Relaxed structures from a DFT study of the Al adatom on Al-terminated CsCl-type RhAl(210)

They can include metastable forms and reference structures, such as a clean host or a free molecule. Learned potentials proposed many of the starting structures, and made any amorphous part.

The clean face (7 Al and 7 Rh atoms), relaxed in r2SCAN with the first 6 atoms held:
14
Lattice="2.9785 0 0 0 6.6602 0 0 0 24" pbc="T T F"
Rh 0 2.664 6.5
Al 1.489 4.662 7.166
Rh 0 0 7.832
Al 1.489 1.998 8.498
Rh 0 3.996 9.164
Al 1.489 5.994 9.83
Rh 0 1.368 10.538
Al 1.489 3.356 11.172
Rh 0 5.341 11.805
Al 1.489 0.695 12.483
Rh 0 2.78 13.234
Al 1.489 4.732 13.927
Rh 0 0.031 14.383
Al 1.489 1.836 15.042

A slab (42 Al and 42 Rh atoms), relaxed in r2SCAN with the first 36 atoms held:
84
Lattice="8.9356 -6.6602 0 8.9356 6.6602 0 0 0 24" pbc="T T F"
Rh 5.957 -3.996 6.5
Rh 8.936 -3.996 6.5
Rh 11.914 -3.996 6.5
Rh 5.957 2.664 6.5
Rh 8.936 2.664 6.5
Rh 11.914 2.664 6.5
Al 4.468 -1.998 7.166
Al 7.446 -1.998 7.166
Al 10.425 -1.998 7.166
Al 13.403 -1.998 7.166
Al 7.446 4.662 7.166
Al 10.425 4.662 7.166
Rh 0 0 7.832
Rh 2.978 0 7.832
Rh 5.957 0 7.832
Rh 8.936 0 7.832
Rh 11.914 0 7.832
Rh 14.893 0 7.832
Al 7.446 -4.662 8.498
Al 10.425 -4.662 8.498
Al 4.468 1.998 8.498
Al 7.446 1.998 8.498
Al 10.425 1.998 8.498
Al 13.403 1.998 8.498
Rh 5.957 -2.664 9.164
Rh 8.936 -2.664 9.164
Rh 11.914 -2.664 9.164
Rh 5.957 3.996 9.164
Rh 8.936 3.996 9.164
Rh 11.914 3.996 9.164
Al 1.489 -0.666 9.83
Al 4.468 -0.666 9.83
Al 7.446 -0.666 9.83
Al 10.425 -0.666 9.83
Al 13.403 -0.666 9.83
Al 16.382 -0.666 9.83
Rh 8.936 -5.294 10.537
Rh 2.978 1.367 10.537
Rh 5.957 1.367 10.537
Rh 8.936 1.367 10.537
Rh 11.914 1.367 10.537
Rh 14.893 1.367 10.537
Al 4.468 -3.305 11.172
Al 7.446 -3.305 11.172
Al 10.425 -3.305 11.172
Al 13.403 -3.305 11.172
Al 7.446 3.355 11.172
Al 10.425 3.355 11.172
Rh 2.978 -1.32 11.804
Rh 5.957 -1.32 11.804
Rh 8.936 -1.32 11.804
Rh 11.914 -1.32 11.804
Rh 14.893 -1.32 11.804
Rh 8.936 5.34 11.804
Al 1.489 0.694 12.482
Al 4.468 0.694 12.482
Al 7.446 0.694 12.482
Al 10.425 0.694 12.482
Al 13.403 0.694 12.482
Al 16.382 0.694 12.482
Rh 5.957 -3.881 13.233
Rh 8.936 -3.881 13.233
Rh 11.914 -3.881 13.233
Rh 5.957 2.779 13.233
Rh 8.936 2.779 13.233
Rh 11.914 2.779 13.233
Al 4.468 -1.931 13.926
Al 7.446 -1.931 13.926
Al 10.425 -1.931 13.926
Al 13.403 -1.931 13.926
Al 7.446 4.73 13.926
Al 10.425 4.73 13.926
Rh 8.936 -6.633 14.382
Rh 2.978 0.027 14.382
Rh 5.957 0.027 14.382
Rh 8.936 0.027 14.382
Rh 11.914 0.027 14.382
Rh 14.893 0.027 14.382
Al 7.446 -4.828 15.038
Al 10.425 -4.828 15.038
Al 4.468 1.832 15.038
Al 7.446 1.832 15.038
Al 10.425 1.832 15.038
Al 13.403 1.832 15.038

A slab (43 Al and 42 Rh atoms), relaxed in r2SCAN with the first 36 atoms held:
85
Lattice="8.9356 -6.6602 0 8.9356 6.6602 0 0 0 24" pbc="T T F"
Rh 5.957 -3.996 6.5
Rh 8.936 -3.996 6.5
Rh 11.914 -3.996 6.5
Rh 5.957 2.664 6.5
Rh 8.936 2.664 6.5
Rh 11.914 2.664 6.5
Al 4.468 -1.998 7.166
Al 7.446 -1.998 7.166
Al 10.425 -1.998 7.166
Al 13.403 -1.998 7.166
Al 7.446 4.662 7.166
Al 10.425 4.662 7.166
Rh 0 0 7.832
Rh 2.978 0 7.832
Rh 5.957 0 7.832
Rh 8.936 0 7.832
Rh 11.914 0 7.832
Rh 14.893 0 7.832
Al 7.446 -4.662 8.498
Al 10.425 -4.662 8.498
Al 4.468 1.998 8.498
Al 7.446 1.998 8.498
Al 10.425 1.998 8.498
Al 13.403 1.998 8.498
Rh 5.957 -2.664 9.164
Rh 8.936 -2.664 9.164
Rh 11.914 -2.664 9.164
Rh 5.957 3.996 9.164
Rh 8.936 3.996 9.164
Rh 11.914 3.996 9.164
Al 1.489 -0.666 9.83
Al 4.468 -0.666 9.83
Al 7.446 -0.666 9.83
Al 10.425 -0.666 9.83
Al 13.403 -0.666 9.83
Al 16.382 -0.666 9.83
Rh 8.936 -5.292 10.547
Rh 2.975 1.366 10.544
Rh 5.955 1.36 10.53
Rh 8.936 1.352 10.517
Rh 11.916 1.36 10.53
Rh 14.896 1.366 10.544
Al 4.483 -3.307 11.174
Al 7.448 -3.309 11.18
Al 10.423 -3.309 11.18
Al 13.388 -3.307 11.174
Al 7.436 3.353 11.151
Al 10.435 3.353 11.151
Rh 2.991 -1.313 11.798
Rh 5.968 -1.313 11.813
Rh 8.936 -1.336 11.811
Rh 11.903 -1.313 11.813
Rh 14.88 -1.313 11.799
Rh 8.935 5.354 11.808
Al 1.485 0.679 12.507
Al 4.473 0.696 12.495
Al 7.457 0.722 12.496
Al 10.415 0.722 12.496
Al 13.399 0.696 12.495
Al 16.386 0.679 12.507
Rh 8.936 2.798 13.134
Rh 5.925 2.776 13.196
Rh 11.946 2.776 13.196
Rh 5.98 -3.876 13.253
Rh 8.935 -3.924 13.257
Rh 11.891 -3.876 13.253
Al 7.352 4.709 13.843
Al 10.52 4.709 13.843
Al 4.519 -1.903 13.923
Al 7.47 -1.896 13.941
Al 10.402 -1.896 13.941
Al 13.352 -1.903 13.923
Rh 2.998 0.038 14.402
Rh 14.874 0.038 14.402
Rh 6.001 0.09 14.401
Rh 8.936 0.104 14.377
Rh 11.87 0.09 14.401
Rh 8.936 6.571 14.505
Al 7.462 -4.849 15.05
Al 10.409 -4.849 15.05
Al 4.484 1.859 15.042
Al 13.387 1.859 15.042
Al 7.497 1.998 15.149
Al 10.374 1.999 15.151
Al 8.937 4.314 15.949

A slab (43 Al and 42 Rh atoms), relaxed in r2SCAN with the first 36 atoms held:
85
Lattice="8.9356 -6.6602 0 8.9356 6.6602 0 0 0 24" pbc="T T F"
Rh 5.957 -3.996 6.5
Rh 8.936 -3.996 6.5
Rh 11.914 -3.996 6.5
Rh 5.957 2.664 6.5
Rh 8.936 2.664 6.5
Rh 11.914 2.664 6.5
Al 4.468 -1.998 7.166
Al 7.446 -1.998 7.166
Al 10.425 -1.998 7.166
Al 13.403 -1.998 7.166
Al 7.446 4.662 7.166
Al 10.425 4.662 7.166
Rh 0 0 7.832
Rh 2.978 0 7.832
Rh 5.957 0 7.832
Rh 8.936 0 7.832
Rh 11.914 0 7.832
Rh 14.893 0 7.832
Al 7.446 -4.662 8.498
Al 10.425 -4.662 8.498
Al 4.468 1.998 8.498
Al 7.446 1.998 8.498
Al 10.425 1.998 8.498
Al 13.403 1.998 8.498
Rh 5.957 -2.664 9.164
Rh 8.936 -2.664 9.164
Rh 11.914 -2.664 9.164
Rh 5.957 3.996 9.164
Rh 8.936 3.996 9.164
Rh 11.914 3.996 9.164
Al 1.489 -0.666 9.83
Al 4.468 -0.666 9.83
Al 7.446 -0.666 9.83
Al 10.425 -0.666 9.83
Al 13.403 -0.666 9.83
Al 16.382 -0.666 9.83
Rh 8.936 -5.299 10.539
Rh 2.978 1.361 10.539
Rh 5.954 1.367 10.532
Rh 8.936 1.366 10.544
Rh 11.914 1.366 10.544
Rh 14.896 1.367 10.532
Al 4.474 -3.305 11.163
Al 7.447 -3.306 11.167
Al 10.425 -3.309 11.161
Al 13.403 -3.306 11.167
Al 7.439 3.355 11.163
Al 10.425 3.352 11.168
Rh 2.98 -1.332 11.812
Rh 5.96 -1.319 11.806
Rh 8.93 -1.298 11.827
Rh 11.919 -1.298 11.827
Rh 14.89 -1.319 11.806
Rh 8.934 5.329 11.811
Al 1.489 0.688 12.483
Al 4.471 0.687 12.484
Al 7.426 0.697 12.48
Al 10.425 0.691 12.493
Al 13.424 0.697 12.48
Al 16.379 0.687 12.484
Rh 5.958 -3.881 13.228
Rh 8.925 -3.889 13.219
Rh 11.924 -3.889 13.219
Rh 5.956 2.78 13.229
Rh 8.922 2.755 13.232
Rh 11.928 2.755 13.232
Al 10.425 -1.968 13.802
Al 4.471 -1.929 13.934
Al 7.437 -1.94 13.936
Al 13.412 -1.941 13.936
Al 7.443 4.732 13.934
Al 10.425 4.737 13.92
Rh 8.936 -6.632 14.384
Rh 2.978 0.028 14.384
Rh 5.969 0.021 14.394
Rh 14.88 0.021 14.394
Rh 8.954 0.014 14.495
Rh 11.896 0.014 14.495
Al 7.448 -4.831 15.042
Al 10.425 -4.811 15.041
Al 4.466 1.829 15.043
Al 7.406 1.849 15.04
Al 13.444 1.849 15.04
Al 10.425 1.936 14.98
Al 10.425 -0.676 16.287
